Relaxed surfaces of BGaS3 (R-3c)

Miller indices refer to the conventional cell with roughly a = 5.8 Å, c = 17.4 Å. A slab's termination, or an adsorbate's site, needn't be the most stable one. Unless it was free, the lattice is the bulk crystal's, which may come from another functional.

A (11-23) slab (16 B, 16 Ga and 48 S atoms), relaxed in r2SCAN with the first 38 atoms held:
80
Lattice="10.003 0 0 -3.3343 13.163 0 0 0 24.3194" pbc="T T F"
B 8.336 5.129 10.214
B 6.669 11.711 10.214
S 6.669 1.997 10.538
S 5.002 8.579 10.538
S 0.104 2.076 10.7
S 3.231 2.076 10.7
S -1.563 8.658 10.7
S 1.563 8.658 10.7
Ga 5.002 3.801 10.862
Ga 3.334 10.382 10.862
S -0.104 5.525 11.025
S 6.772 5.525 11.025
S -1.771 12.107 11.025
S 5.105 12.107 11.025
S 3.334 5.604 11.186
S 1.667 12.186 11.186
B 1.667 2.472 11.511
B 0 9.054 11.511
Ga 8.336 1.144 12.16
Ga 6.669 7.725 12.16
B 3.334 6.396 12.808
B 1.667 12.978 12.808
S 1.667 3.264 13.133
S 0 9.846 13.133
S 5.105 3.343 13.295
S 8.232 3.343 13.295
S 3.438 9.925 13.295
S 6.565 9.925 13.295
Ga 0 5.068 13.457
Ga -1.667 11.649 13.457
S 3.438 0.211 13.62
S 6.565 0.211 13.62
S 1.771 6.792 13.62
S 4.898 6.792 13.62
S 0 0.29 13.781
S -1.667 6.871 13.781
B 6.669 3.739 14.106
B 5.002 10.321 14.106
S 1.75 1.961 7.211
S -0.206 8.847 7.207
S 5.408 1.697 7.63
S 8.171 0.909 7.755
S 3.465 7.847 7.807
S 6.482 7.788 7.789
S -0.035 12.099 8.048
S 4.453 4.69 8.149
S 1.487 5.603 8.068
B 3.207 6.017 8.095
B 1.553 11.588 8.331
S 3.113 10.983 8.404
Ga 3.399 1.224 8.541
Ga 0.09 1.568 8.517
S 8.34 4.612 8.475
Ga 6.416 5.657 8.527
S 6.645 11.084 8.49
Ga 1.126 7.782 8.616
Ga -1.835 9.433 8.577
B 6.794 1.536 8.765
B 5.01 8.158 8.817
B -0.008 0.71 15.503
B -1.793 7.333 15.555
Ga 3.875 1.087 15.703
Ga 3.502 12.599 15.742
Ga 8.589 3.211 15.792
S 6.665 4.257 15.844
Ga 4.912 7.301 15.802
Ga 1.603 7.645 15.779
S 5.025 10.948 15.829
S -1.446 11.049 15.916
B 0.114 10.444 15.989
B 1.795 2.851 16.224
S 0.548 4.179 16.171
S 3.514 3.266 16.251
S 1.702 9.932 16.272
S 1.537 1.022 16.513
S 8.522 1.08 16.53
S 6.834 7.959 16.564
S -0.407 7.172 16.689
S 5.207 0.022 17.112
S 3.251 6.907 17.109

A (11-23) slab (8 B, 8 Ga and 24 S atoms), relaxed in r2SCAN with the first 18 atoms held:
40
Lattice="6.7894 0 0 2.4563 9.6967 0 0 0 23.6707" pbc="T T F"
S 6.491 1.795 9.89
S 7.259 5.148 10.051
S 8.026 8.179 10.051
Ga 4.333 0.622 10.214
S 3.096 2.762 10.376
S 3.864 5.794 10.376
S 4.632 9.146 10.537
B 7.259 6.76 10.862
Ga 0.938 3.202 11.511
B 3.864 9.34 12.16
S 6.491 6.955 12.485
S 4.802 0.61 12.646
S 5.57 3.641 12.646
Ga 4.333 5.782 12.808
S 1.408 1.256 12.971
S 3.096 7.922 12.971
S 2.175 4.608 13.132
B 4.802 2.223 13.457
S 7.323 6.66 6.613
S 6.54 0.394 6.975
S 1.088 3.043 7.248
S 4.091 7.335 7.331
B 4.967 8.772 7.619
S 3.477 0.444 7.731
Ga 6.681 4.882 7.821
Ga 8.659 7.978 7.827
S 4.547 3.986 7.886
B 6.959 1.738 8.107
B 3.893 4.209 9.555
B 1.549 4.649 14.82
S 4.107 2.363 15.148
Ga 2.23 8.473 15.062
Ga 1.973 1.413 15.175
S 5.061 6.016 15.33
B 6.613 6.956 15.459
S 6.785 8.731 15.489
S 7.61 3.329 15.78
S 8.329 6.236 15.818
S 3.602 9.517 16.467
Ga 5.219 4.027 16.914

A (10-14) slab (8 B, 8 Ga and 24 S atoms), relaxed in r2SCAN with the first 16 atoms held:
40
Lattice="5.7752 0 0 0 8.9134 0 0 0 25.9705" pbc="T T F"
Ga 0 0 11.326
B 2.888 2.228 11.326
S 4.693 2.228 11.326
Ga 0 4.457 11.326
S 1.082 6.685 11.326
B 2.888 6.685 11.326
S 1.985 3.398 12.363
S 3.79 7.855 12.363
S 0.903 0.344 13.607
S 4.873 4.801 13.607
B 0 1.514 14.645
S 3.97 1.514 14.645
Ga 2.888 3.742 14.645
B 0 5.97 14.645
S 1.805 5.97 14.645
Ga 2.888 8.199 14.645
S 1.288 1.738 6.818
S 4.487 6.195 6.818
S 4.34 2.821 7.614
S 1.435 7.278 7.614
B 0.36 2.921 7.825
B 5.415 7.378 7.825
Ga 2.44 0.32 8.21
Ga 3.335 4.777 8.21
S 1.098 4.191 8.901
S 4.677 8.647 8.901
S 1.894 1.057 10.361
S 3.881 5.513 10.361
S 0.994 2.685 15.61
S 4.782 7.142 15.61
S 3.986 4.008 17.069
S 1.789 8.465 17.069
Ga 0.447 3.422 17.76
Ga 5.328 7.878 17.76
B 2.528 0.821 18.145
B 3.248 5.277 18.145
S 4.323 0.921 18.356
S 1.453 5.377 18.356
S 1.599 2.004 19.153
S 4.176 6.461 19.153

A (20-25) slab (20 B, 20 Ga and 60 S atoms), relaxed in r2SCAN with the first 38 atoms held:
100
Lattice="5.7752 0 0 0 28.9412 0 0 0 24.1607" pbc="T T F"
S 0.903 11.401 10.291
S 3.79 25.872 10.291
B 0 7.964 10.547
S 1.805 7.964 10.547
B 2.888 22.434 10.547
S 4.693 22.434 10.547
S 0.903 4.526 10.803
S 3.79 18.997 10.803
Ga 2.888 10.133 11.058
Ga 0 24.603 11.058
S 1.985 1.268 11.313
S 4.873 15.739 11.313
B 0 12.302 11.569
S 3.97 12.302 11.569
S 1.082 26.772 11.569
B 2.888 26.772 11.569
S 4.873 8.864 11.825
S 1.985 23.335 11.825
Ga 0 0 12.08
Ga 2.888 14.471 12.08
S 3.79 5.606 12.336
S 0.903 20.077 12.336
B 2.888 2.169 12.591
S 4.693 2.169 12.591
B 0 16.64 12.591
S 1.805 16.64 12.591
S 0.903 13.202 12.847
S 3.79 27.673 12.847
Ga 0 4.338 13.102
Ga 2.888 18.809 13.102
S 1.985 9.944 13.358
S 4.873 24.415 13.358
S 1.082 6.507 13.613
B 2.888 6.507 13.613
B 0 20.978 13.613
S 3.97 20.978 13.613
S 1.985 3.07 13.869
S 4.873 17.54 13.869
S 5.003 22.347 6.695
S 3.244 24.876 6.799
S 1.205 9.259 6.892
S 5.183 27.728 7.026
S 2.291 13.057 7.173
B 4.723 24.025 7.336
S 2.437 5.69 7.728
B 2.534 9.83 7.776
S 4.933 14.443 7.965
Ga 3.485 26.668 8.094
S 2.062 28.519 8.135
S 1.125 2.575 8.208
S 3.577 17.456 8.157
Ga 1.23 7.384 8.278
B 3.239 13.975 8.374
B 0.223 28.445 8.418
S 0.335 24.64 8.512
Ga 0.265 22.312 8.641
S 3.831 10.322 8.684
Ga 0.753 13.166 8.801
S 0.977 18.756 9.032
S 2.3 21.614 9.081
Ga 2.92 1.467 9.238
S 4.226 3.431 9.242
S 4.931 7.139 9.185
B 2.695 18.348 9.425
B 0.262 3.444 9.491
Ga 5.158 17.419 9.724
S 5.001 0.101 9.823
S 2.206 14.695 9.772
Ga 2.979 5.318 9.929
Ga 2.796 23.623 14.232
S 0.775 28.84 14.337
Ga 0.617 11.522 14.437
S 3.57 14.247 14.389
B 3.08 10.594 14.736
B 5.513 25.498 14.669
S 1.549 25.511 14.919
Ga 2.855 27.474 14.923
S 0.844 21.802 14.975
S 3.475 7.328 15.08
S 4.798 10.185 15.129
Ga 5.023 15.775 15.36
Ga 5.51 6.629 15.52
S 1.944 18.619 15.477
S 5.44 4.301 15.648
B 5.552 0.497 15.742
B 2.536 14.966 15.787
Ga 4.545 21.557 15.883
S 3.713 0.422 16.026
S 2.198 11.485 16.004
S 4.651 26.366 15.953
Ga 2.29 2.273 16.066
S 0.843 14.499 16.195
B 3.241 19.111 16.385
S 3.339 23.251 16.433
B 1.052 4.916 16.825
S 3.484 15.885 16.988
S 0.592 1.213 17.135
S 4.57 19.682 17.269
S 2.531 4.065 17.362
S 0.772 6.594 17.466

A (0001) slab (12 B, 12 Ga and 36 S atoms), relaxed in r2SCAN with the first 38 atoms held:
60
Lattice="5.7752 0 0 0 10.003 0 0 0 31.6827" pbc="T T F"
B 0 0 11.406
S 3.97 0 11.406
S 0.903 1.563 11.406
S 3.79 3.438 11.406
S 1.082 5.002 11.406
B 2.888 5.002 11.406
S 3.79 6.565 11.406
S 0.903 8.44 11.406
Ga 0 3.334 12.884
Ga 2.888 8.336 12.884
S 1.985 0.104 14.363
B 2.888 1.667 14.363
S 4.693 1.667 14.363
S 1.985 3.231 14.363
S 4.873 5.105 14.363
B 0 6.669 14.363
S 1.805 6.669 14.363
S 4.873 8.232 14.363
Ga 0 0 15.841
Ga 2.888 5.002 15.841
S 0.903 1.771 17.32
B 0 3.334 17.32
S 3.97 3.334 17.32
S 0.903 4.898 17.32
S 3.79 6.772 17.32
S 1.082 8.336 17.32
B 2.888 8.336 17.32
S 3.79 9.899 17.32
Ga 2.888 1.667 18.798
Ga 0 6.669 18.798
B 0 0 20.277
S 1.805 0 20.277
S 4.873 1.563 20.277
S 1.985 3.438 20.277
B 2.888 5.002 20.277
S 4.693 5.002 20.277
S 1.985 6.565 20.277
S 4.873 8.44 20.277
S 4.625 7.984 8.191
S 4.735 1.715 8.341
S 4.828 4.686 8.305
S 2.143 9.872 8.294
S 1.954 6.629 8.425
B 0.055 3.215 8.506
S 1.823 3.255 8.48
B 2.787 8.173 8.454
Ga 5.759 9.795 8.821
Ga 5.755 6.279 9.665
Ga 2.848 1.794 9.945
Ga 2.927 8.209 21.738
Ga 0.021 3.724 22.018
Ga 0.017 0.208 22.862
B 2.989 1.83 23.229
S 3.952 6.748 23.203
B 5.72 6.788 23.177
S 3.821 3.374 23.258
S 1.04 8.288 23.342
S 3.632 0.131 23.389
S 0.947 5.317 23.378
S 1.15 2.019 23.492
